Relaxed structures: P21/m Bi2In4S9(001) on I-42d CuInS2(110)

2 cells of Bi2In4S9(001) on 2 of CuInS2(110), with [010] along [1-10]; the film is strained by −0.2% and −1.0% in the plane and +0.7% along its normal. The learned potential PET-MAD placed the film on the substrate, for up to three pairs of terminations. DFT then relaxed up to 6 Å on each side of the interface, with the rest of the substrate held and the rest of the film rigid, and the same atoms of each slab alone.

The strained slab of P21/m Bi2In4S9(001) alone (16 Bi, 32 In and 72 S atoms), relaxed in r2SCAN+rVV10:
120
Lattice="4.4591 6.3681 0 -9.0945 6.3681 0 0 0 50.4" pbc="T T F"
Bi -0.833 2.742 6.916
Bi 1.397 5.926 6.915
S 1.651 3.375 7.226
S 3.88 6.559 7.225
S -1.482 3.197 9.27
S 0.748 6.381 9.269
In 0.958 3.861 10.25
In 3.188 7.045 10.25
S -7.844 7.651 10.245
S -5.615 10.835 10.245
S -0.074 4.581 12.367
S 2.156 7.765 12.367
In -7.003 7.061 12.455
In -4.774 10.245 12.455
S -4.763 7.865 13.074
S -2.533 11.049 13.074
In -1.195 2.992 14.027
S -3.298 4.491 13.996
In 1.034 6.176 14.027
S -1.069 7.675 13.996
S 0.903 1.528 14.496
S 3.133 4.712 14.496
In -5.82 8.605 15.476
In -3.591 11.789 15.476
Bi -2.392 6.251 15.79
Bi -0.163 9.435 15.79
S -0.263 4.705 15.962
S 1.967 7.889 15.962
S -5.672 6.109 16.305
S -3.442 9.294 16.305
S -6.745 9.274 17.779
S -4.516 12.458 17.779
S -3.059 4.309 18.121
S -0.83 7.493 18.121
Bi -0.917 2.77 18.3
Bi 1.313 5.954 18.3
In -6.593 6.781 18.605
In -4.363 9.965 18.605
S -4.294 7.528 19.647
S -2.064 10.712 19.647
In -2.199 6.079 20.025
In 0.031 9.263 20.025
S -0.049 4.552 20.111
S 2.181 7.736 20.111
S -7.658 7.534 20.966
S -5.429 10.718 20.966
S -3.292 4.473 21.652
S -1.062 7.657 21.652
In -5.486 8.385 21.769
In -3.256 11.569 21.769
Bi -0.875 2.751 23.532
Bi 1.354 5.935 23.532
S 1.746 3.29 23.878
In -4.223 5.104 23.908
S 3.975 6.474 23.878
S -4.469 7.651 23.868
In -1.993 8.288 23.908
S -2.239 10.835 23.868
S -1.469 5.565 24.272
S 0.76 8.749 24.272
S -0.851 2.751 26.13
S 1.379 5.935 26.13
In 1.895 3.215 26.488
S -4.073 5.027 26.516
In 4.124 6.399 26.488
S -6.95 7.034 26.529
S -1.843 8.212 26.516
S -4.72 10.218 26.529
Bi -1.455 5.564 26.869
Bi 0.775 8.748 26.869
In -5.946 6.311 28.638
In -3.716 9.495 28.638
S 0.97 3.847 28.749
S 3.199 7.031 28.749
S -3.763 7.158 29.429
S -1.534 10.342 29.429
S -2.277 3.774 30.294
S -0.047 6.958 30.294
In -0.131 2.244 30.374
In 2.099 5.428 30.374
S -7.125 7.166 30.76
S -4.896 10.35 30.76
In -4.826 7.909 31.794
In -2.597 11.093 31.794
Bi -1.399 5.555 32.108
Bi 0.831 8.739 32.108
S 0.731 4.009 32.28
S 2.96 7.193 32.28
S -4.678 5.414 32.623
S -2.448 8.598 32.623
S -5.752 8.578 34.096
S -3.522 11.762 34.096
S -2.065 3.613 34.439
S 0.164 6.797 34.439
Bi 0.077 2.074 34.618
Bi 2.307 5.258 34.618
In -5.599 6.085 34.923
In -3.369 9.269 34.923
S -3.3 6.832 35.965
S -1.071 10.016 35.965
S 0.943 3.855 36.403
In -1.177 5.356 36.384
S 3.172 7.039 36.403
In 1.053 8.54 36.384
S -6.726 6.87 37.314
S -4.497 10.054 37.314
S -2.302 3.769 38.027
S -0.073 6.953 38.027
In -4.511 7.691 37.991
In -2.281 10.875 37.991
In -3.327 4.482 40.174
S -3.624 7.062 40.16
In -1.098 7.667 40.174
S -1.395 10.246 40.16
S -0.878 5.143 41.118
S 1.352 8.327 41.118
S -4.003 4.961 43.119
S -1.773 8.145 43.119
Bi -1.531 5.602 43.482
Bi 0.698 8.786 43.482
